Tetragonal Nb5TaSn2 from first principles

This crystal was derived from Nb5MoSn2 (P-4m2; itself a constructed crystal) by replacing Mo by Ta.

Method
r2SCAN: meta-GGA DFT (our DFT code), gave the structure
HSE06: hybrid DFT (our DFT code), at the r2SCAN geometry
PBEsol: plane-wave DFT (our DFT code), relaxed for itself
HISS+SOC: hybrid DFT (our DFT code), at the r2SCAN geometry

Computing times, on virtual CPUs of a shared Intel Xeon server
Method | k-points | One run
r2SCAN (our DFT code) | 7×7×7 | 2.2 min on 1 CPU
PBEsol (our DFT code) | 7×7×7 | 78 s on 1 CPU
TM (VASP) | 7×7×7 | not given
r2SCAN+SOC (our DFT code) | 7×7×7 | 3.4 min on 2 CPUs
HSE06 (our DFT code) | 6×6×6 | 2.3 min on 6 CPUs
HISS+SOC (our DFT code) | 6×6×6 | 9.7 min on 16 CPUs
One run is the wall time to compute the 8-atom cell from scratch, at fixed geometry with those k-points, plus any analysis of its bands, orbitals and charges, which differs between methods.

HSE06 tends to make a metal's bands too wide and its moments too large, so a GGA is often nearer to measurement. HISS+SOC tends to make a metal's bands too wide and its moments too large, so a GGA is often nearer to measurement. HISS is a doubly range-separated hybrid on PBE, with exact exchange only at middle range. The density of states is a broadened average over interpolated bands, and can be 20% or more from the value at the Fermi level itself.

Properties
Property | Method and value
Formation energy (eV/atom) | r2SCAN gives −0.206, PBEsol gives −0.203
Volume per atom (Å³) | r2SCAN gives 18.63, PBEsol gives 18.18
Bulk modulus (GPa) | PBEsol gives 179
Density of states at E_F (states/eV per atom) | r2SCAN gives 1.15, HSE06 gives 0.86, PBEsol gives 1.23, HISS+SOC gives 0.79

It has no band gap in r2SCAN, and the states at the Fermi level are mainly Nb d. It has none in HSE06 or HISS+SOC either.

Stability
At 0 K, PBEsol finds an imaginary vibration in a supercell of 64 atoms, which may only come from too few k-points.

Structure
The crystal is tetragonal (P-4m2). Its primitive cell in fractional coordinates:
a, b, c = 5.264, 5.264, 5.378 Å; α, β, γ = 90°, 90°, 90°
Nb 0 0 0
Nb 0.5 0.242 0.2522
Nb 0.242 0.5 0.7478
Nb 0.5 0.758 0.2522
Nb 0.758 0.5 0.7478
Ta 0 0 0.5
Sn 0.5 0 0.7517
Sn 0 0.5 0.2483